Relaxed structures from a DFT study of Si at the Σ5 (001) twist grain boundary in fcc Cu

They can include metastable forms and reference structures, such as a clean host or a free molecule. Learned potentials proposed many of the starting structures, and made any amorphous part.

A periodic cell (Cu149Si), relaxed in r2SCAN with the first 20 atoms held:
150
Lattice="5.6536 5.6536 0 -5.6536 5.6536 0 -2.8221 -0.5261 27.4167" pbc="T T T"
Cu 0.778 2.521 0.184
Cu -0.217 4.824 0.183
Cu -3.695 6.005 0.18
Cu 1.959 6.004 0.18
Cu -1.391 6.999 0.187
Cu 4.263 6.999 0.187
Cu 0.778 8.175 0.184
Cu -0.217 10.479 0.183
Cu -1.39 2.632 25.441
Cu -3.695 3.625 25.447
Cu -5.87 4.803 25.442
Cu -0.216 4.804 25.442
Cu -4.876 7.107 25.445
Cu 0.778 7.106 25.445
Cu -1.39 8.286 25.441
Cu -3.695 9.279 25.447
Cu -2.543 0.307 25.665
Cu -2.543 5.96 25.665
Cu -5.37 3.142 27.379
Cu 0.284 3.142 27.379
Cu -0.872 3.113 1.921
Cu -4.215 4.224 1.919
Cu 1.439 4.224 1.919
Cu -1.988 5.34 1.919
Cu 3.665 5.34 1.92
Cu -3.1 7.649 1.923
Cu 2.554 7.65 1.922
Cu -0.873 8.766 1.922
Cu 0.285 0.841 1.983
Cu 0.285 6.495 1.983
Cu -1.418 1.402 3.724
Cu 0.851 2.541 3.724
Cu -2.543 3.664 3.733
Cu 3.112 3.663 3.735
Cu -0.282 4.787 3.722
Cu -3.666 5.923 3.726
Cu 1.989 5.924 3.725
Cu -1.419 7.056 3.725
Cu 0.85 8.195 3.724
Cu -0.281 10.441 3.724
Cu 0.285 0.832 5.508
Cu -0.844 3.094 5.517
Cu -4.239 4.226 5.519
Cu 1.415 4.228 5.517
Cu -1.973 5.353 5.517
Cu 3.68 5.354 5.518
Cu 0.283 6.485 5.506
Cu -3.108 7.616 5.517
Cu 2.546 7.618 5.516
Cu -0.844 8.747 5.518
Cu -1.408 1.391 7.301
Cu 0.851 2.526 7.303
Cu -2.538 3.656 7.304
Cu -0.276 4.787 7.313
Cu -3.673 5.916 7.302
Cu 1.978 5.918 7.301
Cu -1.409 7.043 7.302
Cu 0.851 8.176 7.305
Cu -2.54 9.308 7.304
Cu -0.277 10.44 7.314
Cu -0.844 3.078 9.095
Cu -4.226 4.213 9.096
Cu 1.423 4.218 9.1
Cu -1.978 5.348 9.096
Cu 3.669 5.351 9.09
Cu -5.365 6.488 9.096
Cu 0.289 6.48 9.104
Cu -3.108 7.609 9.085
Cu 2.552 7.608 9.085
Cu -0.844 8.727 9.092
Cu -5.941 4.773 10.823
Cu -1.429 1.396 10.904
Cu 0.866 2.511 10.906
Cu -2.537 3.62 10.904
Cu -0.287 4.764 10.854
Cu -3.652 5.933 10.886
Cu 2.001 5.937 10.902
Cu -1.428 7.052 10.899
Cu 0.885 8.159 10.895
Cu -2.55 9.275 10.89
Cu -4.26 4.275 12.613
Cu 1.388 4.284 12.623
Cu -1.957 5.287 12.638
Cu 3.693 5.254 12.644
Cu -5.409 6.42 12.606
Cu 0.232 6.45 12.633
Cu -0.763 8.751 12.635
Cu -0.767 3.068 12.724
Cu -3.106 7.633 12.847
Cu -3.09 1.973 12.873
Cu -5.914 4.798 14.567
Cu -0.3 4.829 14.583
Cu -4.842 7.234 14.75
Cu -3.597 3.685 14.79
Cu 2.081 3.722 14.787
Cu -2.659 6.024 14.778
Cu 3.062 6.022 14.795
Cu 0.836 7.163 14.788
Cu -1.448 8.167 14.805
Si -1.462 2.543 14.869
Cu -0.84 0.874 16.519
Cu 0.269 3.182 16.542
Cu -1.968 4.301 16.535
Cu -4.28 5.408 16.521
Cu 1.385 5.402 16.533
Cu -0.85 6.517 16.533
Cu 0.266 8.825 16.537
Cu -1.955 9.948 16.541
Cu -3.123 2.022 16.596
Cu -3.131 7.676 16.588
Cu -2.549 0.314 18.334
Cu -3.688 3.725 18.337
Cu 1.969 3.718 18.339
Cu -5.943 4.848 18.346
Cu -0.289 4.847 18.35
Cu -2.551 5.969 18.333
Cu -4.821 7.101 18.338
Cu 0.835 7.106 18.334
Cu -1.414 8.237 18.334
Cu -1.413 2.588 18.356
Cu -0.856 0.882 20.127
Cu -3.12 2.014 20.116
Cu -5.378 3.145 20.135
Cu 0.282 3.143 20.136
Cu -1.985 4.277 20.127
Cu -4.245 5.405 20.127
Cu 1.409 5.407 20.126
Cu -0.854 6.541 20.125
Cu -3.115 7.665 20.118
Cu -1.985 9.925 20.124
Cu -2.55 0.313 21.902
Cu -1.426 2.573 21.912
Cu -3.669 3.704 21.913
Cu -5.941 4.842 21.914
Cu -0.286 4.843 21.912
Cu -2.548 5.967 21.904
Cu -4.809 7.09 21.912
Cu 0.845 7.091 21.914
Cu -1.427 8.226 21.915
Cu -3.669 9.358 21.914
Cu -5.372 3.135 23.649
Cu 0.281 3.134 23.648
Cu -3.102 1.979 23.711
Cu -1.99 4.29 23.712
Cu -4.217 5.404 23.711
Cu 1.437 5.405 23.711
Cu -6.528 6.517 23.709
Cu -0.874 6.517 23.709
Cu -3.104 7.632 23.711
Cu -1.991 9.944 23.711

A periodic cell (Cu149Si), relaxed in r2SCAN with the first 20 atoms held:
150
Lattice="5.6536 5.6536 0 -5.6536 5.6536 0 -2.8221 -0.5261 27.4167" pbc="T T T"
Cu 0.778 2.521 0.184
Cu -0.217 4.824 0.183
Cu -3.695 6.005 0.18
Cu 1.959 6.004 0.18
Cu -1.391 6.999 0.187
Cu 4.263 6.999 0.187
Cu 0.778 8.175 0.184
Cu -0.217 10.479 0.183
Cu -1.39 2.632 25.441
Cu -3.695 3.625 25.447
Cu -5.87 4.803 25.442
Cu -0.216 4.804 25.442
Cu -4.876 7.107 25.445
Cu 0.778 7.106 25.445
Cu -1.39 8.286 25.441
Cu -3.695 9.279 25.447
Cu -2.543 0.307 25.665
Cu -2.543 5.96 25.665
Cu -5.37 3.142 27.379
Cu 0.284 3.142 27.379
Cu -0.881 3.116 1.92
Cu -4.222 4.228 1.92
Cu 1.431 4.228 1.92
Cu -1.996 5.344 1.919
Cu 3.658 5.344 1.92
Cu -3.108 7.654 1.921
Cu 2.546 7.653 1.923
Cu -0.88 8.771 1.921
Cu 0.277 0.845 1.984
Cu 0.277 6.498 1.984
Cu -1.434 1.41 3.725
Cu 0.835 2.549 3.724
Cu -2.558 3.671 3.734
Cu 3.096 3.672 3.734
Cu -0.297 4.793 3.722
Cu -3.68 5.932 3.725
Cu 1.974 5.931 3.725
Cu -1.434 7.064 3.724
Cu 0.834 8.203 3.726
Cu -0.297 10.448 3.724
Cu 0.262 0.843 5.508
Cu -0.866 3.104 5.516
Cu -4.26 4.239 5.519
Cu 1.392 4.239 5.516
Cu -1.996 5.364 5.517
Cu 3.658 5.364 5.519
Cu 0.261 6.496 5.507
Cu -3.131 7.628 5.516
Cu 2.523 7.629 5.516
Cu -0.868 8.759 5.519
Cu -1.438 1.407 7.302
Cu 0.821 2.541 7.302
Cu -2.567 3.669 7.305
Cu -0.307 4.799 7.312
Cu -3.703 5.932 7.302
Cu 1.95 5.932 7.301
Cu -1.438 7.058 7.303
Cu 0.82 8.193 7.302
Cu -2.571 9.323 7.307
Cu -0.308 10.455 7.314
Cu -0.879 3.098 9.101
Cu -4.264 4.234 9.096
Cu 1.383 4.232 9.102
Cu -2.018 5.367 9.095
Cu 3.631 5.367 9.092
Cu -5.401 6.507 9.092
Cu 0.252 6.499 9.095
Cu -3.142 7.623 9.086
Cu 2.513 7.629 9.084
Cu -0.883 8.746 9.096
Cu -5.982 4.809 10.824
Cu -1.479 1.419 10.893
Cu 0.839 2.521 10.902
Cu -2.586 3.657 10.905
Cu -0.334 4.808 10.852
Cu 1.954 5.949 10.897
Cu -3.704 5.952 10.905
Cu -1.476 7.058 10.904
Cu 0.837 8.174 10.883
Cu -2.593 9.288 10.896
Cu -0.816 3.137 12.625
Cu -4.336 4.277 12.602
Cu 1.349 4.289 12.63
Cu 3.648 5.281 12.639
Cu -5.502 6.482 12.646
Cu 0.193 6.477 12.636
Cu -0.821 8.779 12.613
Cu -2.032 5.292 12.724
Cu -3.123 1.98 12.846
Cu -3.128 7.615 12.874
Cu -5.961 4.798 14.566
Cu -0.277 4.837 14.585
Cu -3.523 3.729 14.748
Cu -1.385 2.463 14.792
Cu 2.059 3.706 14.788
Cu 3.064 5.991 14.804
Cu -4.739 7.135 14.793
Cu 0.916 7.201 14.774
Cu -1.426 8.142 14.793
Si -2.564 6.004 14.866
Cu -0.81 0.843 16.541
Cu 0.297 3.157 16.532
Cu -1.926 4.274 16.544
Cu -4.234 5.381 16.517
Cu 1.41 5.393 16.53
Cu -0.805 6.51 16.533
Cu 0.303 8.819 16.521
Cu -1.933 9.931 16.539
Cu -3.086 2.018 16.589
Cu -3.087 7.663 16.598
Cu -2.524 0.303 18.332
Cu -1.387 2.573 18.337
Cu -3.661 3.707 18.339
Cu 1.998 3.706 18.334
Cu -5.91 4.831 18.346
Cu -0.258 4.832 18.348
Cu -4.794 7.091 18.336
Cu 0.861 7.094 18.335
Cu -1.379 8.229 18.336
Cu -2.522 5.956 18.354
Cu -0.836 0.876 20.125
Cu -3.096 2.002 20.118
Cu -5.354 3.134 20.138
Cu 0.301 3.133 20.135
Cu -1.962 4.261 20.126
Cu -4.227 5.397 20.128
Cu 1.432 5.393 20.125
Cu -0.83 6.53 20.127
Cu -3.094 7.66 20.115
Cu -1.96 9.919 20.125
Cu -2.535 0.306 21.904
Cu -1.411 2.566 21.914
Cu -3.656 3.698 21.913
Cu -5.926 4.838 21.914
Cu -0.272 4.836 21.912
Cu -2.534 5.961 21.902
Cu -4.792 7.084 21.912
Cu 0.861 7.082 21.914
Cu -1.411 8.22 21.913
Cu -3.654 9.351 21.914
Cu -5.364 3.131 23.648
Cu 0.29 3.131 23.648
Cu -3.095 1.976 23.712
Cu -1.983 4.287 23.71
Cu -4.209 5.402 23.713
Cu 1.444 5.401 23.712
Cu -6.52 6.514 23.708
Cu -0.867 6.513 23.709
Cu -3.095 7.629 23.712
Cu -1.983 9.94 23.711

A periodic cell (Cu149Si), relaxed in r2SCAN with the first 20 atoms held:
150
Lattice="5.6536 5.6536 0 -5.6536 5.6536 0 -2.8221 -0.5261 27.4167" pbc="T T T"
Cu 0.778 2.521 0.184
Cu -0.217 4.824 0.183
Cu -3.695 6.005 0.18
Cu 1.959 6.004 0.18
Cu -1.391 6.999 0.187
Cu 4.263 6.999 0.187
Cu 0.778 8.175 0.184
Cu -0.217 10.479 0.183
Cu -1.39 2.632 25.441
Cu -3.695 3.625 25.447
Cu -5.87 4.803 25.442
Cu -0.216 4.804 25.442
Cu -4.876 7.107 25.445
Cu 0.778 7.106 25.445
Cu -1.39 8.286 25.441
Cu -3.695 9.279 25.447
Cu -2.543 0.307 25.665
Cu -2.543 5.96 25.665
Cu -5.37 3.142 27.379
Cu 0.284 3.142 27.379
Cu -0.876 3.112 1.923
Cu -4.219 4.224 1.921
Cu 1.435 4.224 1.919
Cu -1.992 5.339 1.92
Cu 3.662 5.34 1.92
Cu -3.103 7.649 1.923
Cu 2.55 7.649 1.923
Cu -0.876 8.765 1.923
Cu 0.281 0.841 1.984
Cu 0.281 6.494 1.984
Cu -1.426 1.402 3.727
Cu 0.843 2.54 3.726
Cu -2.55 3.663 3.736
Cu 3.103 3.663 3.736
Cu -0.288 4.786 3.724
Cu -3.672 5.923 3.727
Cu 1.981 5.923 3.727
Cu -1.426 7.055 3.726
Cu 0.843 8.193 3.727
Cu -0.289 10.439 3.725
Cu 0.275 0.829 5.509
Cu -0.855 3.093 5.521
Cu -4.248 4.226 5.519
Cu 1.404 4.226 5.522
Cu -1.983 5.351 5.52
Cu 3.668 5.352 5.521
Cu 0.273 6.483 5.511
Cu -3.118 7.615 5.521
Cu 2.535 7.616 5.52
Cu -0.855 8.746 5.52
Cu -1.422 1.389 7.303
Cu 0.836 2.52 7.305
Cu -2.555 3.651 7.309
Cu -0.295 4.784 7.318
Cu -3.685 5.912 7.306
Cu 1.965 5.918 7.304
Cu -1.422 7.041 7.305
Cu 0.835 8.179 7.309
Cu -2.55 9.308 7.308
Cu -0.291 10.44 7.314
Cu -0.865 3.068 9.101
Cu -4.248 4.215 9.102
Cu 1.408 4.212 9.082
Cu -1.997 5.344 9.103
Cu 3.656 5.352 9.098
Cu -5.381 6.482 9.102
Cu 0.272 6.483 9.103
Cu -3.121 7.603 9.087
Cu 2.531 7.601 9.091
Cu -0.862 8.732 9.099
Cu -5.963 4.774 10.849
Cu -0.303 4.777 10.842
Cu -1.459 1.388 10.918
Cu 0.854 2.495 10.906
Cu -2.568 3.626 10.899
Cu -3.684 5.935 10.907
Cu 1.983 5.925 10.922
Cu -1.448 7.049 10.907
Cu 0.87 8.155 10.897
Cu -2.562 9.269 10.894
Cu -0.776 3.118 12.65
Cu -4.281 4.285 12.634
Si 1.36 4.254 12.565
Cu 0.228 6.428 12.646
Cu -0.748 8.728 12.649
Cu 3.632 5.21 12.693
Cu -1.999 5.287 12.653
Cu -5.495 6.428 12.662
Cu -3.09 2.004 12.875
Cu -3.128 7.628 12.856
Cu -5.934 4.822 14.593
Cu -0.263 4.829 14.566
Cu 2.056 3.733 14.713
Cu -1.431 2.526 14.826
Cu -3.586 3.707 14.8
Cu -2.592 6.006 14.806
Cu 3.072 6.037 14.833
Cu -4.783 7.163 14.799
Cu 0.867 7.203 14.791
Cu -1.44 8.172 14.813
Cu -0.825 0.867 16.55
Cu 0.292 3.179 16.53
Cu -1.939 4.295 16.54
Cu -4.254 5.403 16.537
Cu 1.396 5.406 16.53
Cu -0.826 6.518 16.533
Cu 0.278 8.835 16.542
Cu -1.962 9.944 16.529
Cu -3.114 2.03 16.611
Cu -3.113 7.69 16.582
Cu -2.539 0.314 18.333
Cu -1.397 2.588 18.335
Cu -3.672 3.725 18.34
Cu 1.982 3.722 18.336
Cu -5.933 4.844 18.347
Cu -0.273 4.845 18.346
Cu -2.538 5.974 18.328
Cu -4.804 7.107 18.336
Cu 0.841 7.105 18.34
Cu -1.402 8.238 18.33
Cu -0.845 0.886 20.123
Cu -3.106 2.014 20.112
Cu -5.367 3.145 20.133
Cu 0.289 3.145 20.133
Cu -1.973 4.277 20.121
Cu -4.236 5.407 20.124
Cu 1.418 5.406 20.124
Cu -0.847 6.538 20.125
Cu -3.106 7.667 20.113
Cu -1.973 9.926 20.122
Cu -2.542 0.313 21.9
Cu -1.419 2.575 21.91
Cu -3.663 3.704 21.909
Cu -5.934 4.844 21.912
Cu -0.279 4.844 21.912
Cu -2.543 5.968 21.901
Cu -4.801 7.091 21.91
Cu 0.852 7.091 21.909
Cu -1.419 8.226 21.912
Cu -3.662 9.358 21.911
Cu -5.368 3.134 23.647
Cu 0.286 3.135 23.648
Cu -3.099 1.979 23.709
Cu -1.988 4.291 23.71
Cu -4.214 5.405 23.711
Cu 1.441 5.406 23.711
Cu -6.524 6.518 23.707
Cu -0.871 6.517 23.708
Cu -3.099 7.633 23.71
Cu -1.987 9.944 23.71

A periodic cell (Cu149Si), relaxed in r2SCAN with the first 20 atoms held:
150
Lattice="5.6536 5.6536 0 -5.6536 5.6536 0 -2.8221 -0.5261 27.4167" pbc="T T T"
Cu 0.778 2.521 0.184
Cu -0.217 4.824 0.183
Cu -3.695 6.005 0.18
Cu 1.959 6.004 0.18
Cu -1.391 6.999 0.187
Cu 4.263 6.999 0.187
Cu 0.778 8.175 0.184
Cu -0.217 10.479 0.183
Cu -1.39 2.632 25.441
Cu -3.695 3.625 25.447
Cu -5.87 4.803 25.442
Cu -0.216 4.804 25.442
Cu -4.876 7.107 25.445
Cu 0.778 7.106 25.445
Cu -1.39 8.286 25.441
Cu -3.695 9.279 25.447
Cu -2.543 0.307 25.665
Cu -2.543 5.96 25.665
Cu -5.37 3.142 27.379
Cu 0.284 3.142 27.379
Cu -0.878 3.125 1.921
Cu -4.219 4.235 1.92
Cu 1.434 4.236 1.92
Cu -1.992 5.352 1.921
Cu 3.661 5.352 1.921
Cu -3.104 7.662 1.921
Cu 2.55 7.662 1.921
Cu -0.877 8.778 1.921
Cu 0.281 0.853 1.984
Cu 0.281 6.506 1.984
Cu -1.427 1.426 3.724
Cu 0.841 2.565 3.724
Cu -2.551 3.688 3.735
Cu 3.102 3.687 3.734
Cu -0.29 4.809 3.724
Cu -3.673 5.948 3.725
Cu 1.98 5.948 3.725
Cu -1.427 7.079 3.724
Cu 0.842 8.217 3.724
Cu -0.29 10.463 3.723
Cu 0.271 0.865 5.506
Cu -0.857 3.127 5.518
Cu -4.25 4.262 5.517
Cu 1.403 4.262 5.519
Cu -1.985 5.389 5.52
Cu 3.668 5.388 5.517
Cu 0.272 6.519 5.508
Cu -3.121 7.652 5.516
Cu 2.534 7.651 5.516
Cu -0.856 8.782 5.516
Cu -1.425 1.434 7.304
Cu 0.834 2.57 7.302
Cu -2.555 3.701 7.305
Cu -0.294 4.832 7.314
Cu -3.691 5.962 7.301
Cu 1.966 5.963 7.302
Cu -1.425 7.093 7.304
Cu 0.835 8.225 7.302
Cu -2.553 9.354 7.304
Cu -0.295 10.485 7.313
Cu -0.864 3.131 9.096
Cu -4.252 4.271 9.095
Cu 1.409 4.269 9.091
Cu -2.004 5.407 9.095
Cu 3.654 5.402 9.102
Cu -5.385 6.541 9.096
Cu 0.269 6.545 9.093
Cu -3.128 7.663 9.085
Cu 2.532 7.662 9.085
Cu -0.864 8.792 9.102
Cu -0.292 4.849 10.823
Cu -1.444 1.456 10.908
Cu 0.852 2.571 10.902
Cu -2.579 3.688 10.884
Cu -5.946 4.856 10.853
Cu -3.694 6 10.903
Cu 1.973 6 10.893
Cu -1.463 7.116 10.897
Cu 0.852 8.223 10.897
Cu -2.578 9.335 10.901
Cu -0.823 3.206 12.604
Cu -4.279 4.335 12.634
Cu 1.378 4.367 12.639
Cu -1.976 5.347 12.616
Cu 3.684 5.332 12.628
Cu 0.185 6.526 12.638
Cu -0.808 8.825 12.631
Cu -5.463 6.555 12.724
Cu -3.122 1.996 12.848
Cu -3.139 7.655 12.876
Cu -5.925 4.81 14.584
Cu -0.308 4.843 14.566
Cu -1.377 2.414 14.755
Cu -3.558 3.624 14.775
Cu 2.03 3.628 14.791
Cu 3.011 5.93 14.79
Cu -2.618 5.964 14.793
Cu 0.88 7.133 14.802
Cu -1.403 8.136 14.792
Si -4.758 7.101 14.864
Cu -0.833 0.812 16.544
Cu 0.276 3.121 16.517
Cu -1.94 4.237 16.523
Cu -4.253 5.345 16.534
Cu 1.39 5.353 16.539
Cu -0.83 6.474 16.538
Cu 0.286 8.783 16.532
Cu -1.95 9.899 16.534
Cu -3.09 1.973 16.589
Cu -3.099 7.627 16.597
Cu -1.398 2.549 18.339
Cu -3.669 3.677 18.336
Cu 1.982 3.68 18.336
Cu -5.928 4.799 18.35
Cu -0.274 4.798 18.345
Cu -2.533 5.921 18.334
Cu 3.12 5.929 18.337
Cu 0.849 7.065 18.334
Cu -1.4 8.197 18.334
Cu -4.807 7.064 18.356
Cu -0.847 0.853 20.127
Cu -3.106 1.983 20.118
Cu -5.366 3.109 20.135
Cu 0.291 3.115 20.138
Cu -1.972 4.242 20.127
Cu -4.233 5.37 20.126
Cu 1.421 5.376 20.124
Cu -0.842 6.504 20.124
Cu -3.102 7.634 20.115
Cu -1.973 9.895 20.126
Cu -2.542 0.292 21.904
Cu -1.417 2.551 21.913
Cu -3.663 3.682 21.914
Cu -5.933 4.821 21.912
Cu -0.278 4.822 21.913
Cu -2.541 5.946 21.903
Cu -4.8 7.068 21.912
Cu 0.853 7.068 21.914
Cu -1.418 8.203 21.914
Cu -3.661 9.336 21.912
Cu -5.368 3.123 23.648
Cu 0.286 3.123 23.649
Cu -3.098 1.968 23.713
Cu -1.987 4.279 23.709
Cu -4.213 5.394 23.712
Cu 1.441 5.393 23.712
Cu -6.523 6.506 23.709
Cu -0.871 6.505 23.709
Cu -3.099 7.621 23.713
Cu -1.986 9.932 23.709

A periodic cell (Cu149Si), relaxed in r2SCAN with the first 20 atoms held:
150
Lattice="5.6536 5.6536 0 -5.6536 5.6536 0 -2.8221 -0.5261 27.4167" pbc="T T T"
Cu 0.778 2.521 0.184
Cu -0.217 4.824 0.183
Cu -3.695 6.005 0.18
Cu 1.959 6.004 0.18
Cu -1.391 6.999 0.187
Cu 4.263 6.999 0.187
Cu 0.778 8.175 0.184
Cu -0.217 10.479 0.183
Cu -1.39 2.632 25.441
Cu -3.695 3.625 25.447
Cu -5.87 4.803 25.442
Cu -0.216 4.804 25.442
Cu -4.876 7.107 25.445
Cu 0.778 7.106 25.445
Cu -1.39 8.286 25.441
Cu -3.695 9.279 25.447
Cu -2.543 0.307 25.665
Cu -2.543 5.96 25.665
Cu -5.37 3.142 27.379
Cu 0.284 3.142 27.379
Cu -0.868 3.12 1.922
Cu -4.21 4.231 1.919
Cu 1.444 4.232 1.918
Cu -1.984 5.348 1.921
Cu 3.67 5.348 1.921
Cu -3.095 7.657 1.921
Cu 2.558 7.658 1.921
Cu -0.868 8.774 1.923
Cu 0.29 0.849 1.984
Cu 0.289 6.503 1.983
Cu -1.41 1.418 3.726
Cu 0.859 2.557 3.724
Cu -2.534 3.679 3.734
Cu 3.12 3.679 3.734
Cu -0.273 4.802 3.722
Cu -3.656 5.939 3.725
Cu 1.998 5.94 3.724
Cu -1.41 7.072 3.725
Cu 0.859 8.21 3.725
Cu -0.272 10.455 3.725
Cu 0.299 0.854 5.509
Cu -0.831 3.117 5.517
Cu -4.225 4.251 5.519
Cu 1.428 4.251 5.516
Cu -1.96 5.376 5.516
Cu 3.693 5.377 5.519
Cu 0.297 6.508 5.506
Cu -3.095 7.64 5.516
Cu 2.559 7.64 5.517
Cu -0.831 8.77 5.519
Cu -1.391 1.421 7.302
Cu 0.868 2.556 7.302
Cu -2.52 3.685 7.304
Cu -0.261 4.818 7.312
Cu -3.653 5.948 7.304
Cu 1.996 5.948 7.303
Cu -1.391 7.072 7.301
Cu 0.868 8.207 7.302
Cu -2.522 9.339 7.304
Cu -0.26 10.47 7.314
Cu -3.084 1.989 9.085
Cu -0.823 3.119 9.095
Cu -4.203 4.252 9.092
Cu 1.447 4.253 9.095
Cu -1.955 5.386 9.102
Cu 3.692 5.385 9.095
Cu -5.342 6.526 9.096
Cu 0.308 6.519 9.102
Cu -3.083 7.648 9.085
Cu -0.824 8.764 9.091
Cu -5.901 4.811 10.823
Cu -1.408 1.447 10.886
Cu 0.906 2.562 10.903
Cu -2.526 3.672 10.897
Cu -0.24 4.813 10.853
Cu -3.632 5.985 10.896
Cu 2.015 5.963 10.906
Cu -1.412 7.1 10.903
Cu 0.906 8.201 10.891
Cu -2.522 9.323 10.903
Cu -0.762 3.145 12.637
Cu -4.226 4.337 12.633
Cu -1.927 5.331 12.635
Cu 3.762 5.343 12.606
Cu -5.401 6.496 12.613
Cu 0.242 6.487 12.626
Cu -0.725 8.795 12.643
Cu 1.458 4.33 12.722
Cu -3.102 1.995 12.846
Cu -3.097 7.667 12.872
Cu -5.916 4.844 14.565
Cu -0.292 4.808 14.586
Cu 2.954 5.92 14.75
Cu -1.488 2.448 14.779
Cu -3.628 3.662 14.803
Cu -2.623 5.946 14.791
Cu -4.801 7.16 14.789
Cu 0.814 7.189 14.786
Cu -1.487 8.168 14.794
Si 1.993 3.645 14.869
Cu -0.87 0.828 16.522
Cu 0.235 3.139 16.534
Cu -1.978 4.256 16.533
Cu -4.289 5.372 16.538
Cu 1.355 5.376 16.544
Cu -0.864 6.493 16.533
Cu 0.243 8.807 16.539
Cu -1.989 9.922 16.518
Cu -3.138 1.978 16.589
Cu -3.138 7.64 16.598
Cu -1.43 2.557 18.335
Cu -3.698 3.691 18.334
Cu -5.963 4.817 18.346
Cu -0.308 4.817 18.35
Cu -2.567 5.943 18.333
Cu 3.092 5.941 18.337
Cu -4.842 7.075 18.337
Cu 0.819 7.078 18.337
Cu -1.428 8.214 18.334
Cu 1.952 3.694 18.356
Cu -0.867 0.865 20.128
Cu -3.127 1.993 20.119
Cu -5.385 3.121 20.134
Cu 0.263 3.122 20.137
Cu -1.998 4.254 20.125
Cu -4.259 5.382 20.125
Cu 1.396 5.388 20.126
Cu -0.869 6.518 20.126
Cu -3.129 7.643 20.115
Cu -1.993 9.906 20.127
Cu -2.557 0.299 21.903
Cu -1.435 2.56 21.915
Cu -3.678 3.689 21.914
Cu -5.948 4.828 21.914
Cu -0.294 4.83 21.912
Cu -2.558 5.953 21.904
Cu -4.816 7.076 21.913
Cu 0.837 7.076 21.914
Cu -1.434 8.211 21.912
Cu -3.678 9.343 21.911
Cu -5.377 3.126 23.648
Cu 0.278 3.128 23.648
Cu -3.107 1.971 23.712
Cu -1.995 4.284 23.71
Cu -4.221 5.398 23.711
Cu 1.432 5.397 23.711
Cu -6.532 6.51 23.71
Cu -0.879 6.509 23.71
Cu -3.107 7.626 23.712
Cu -1.995 9.936 23.711
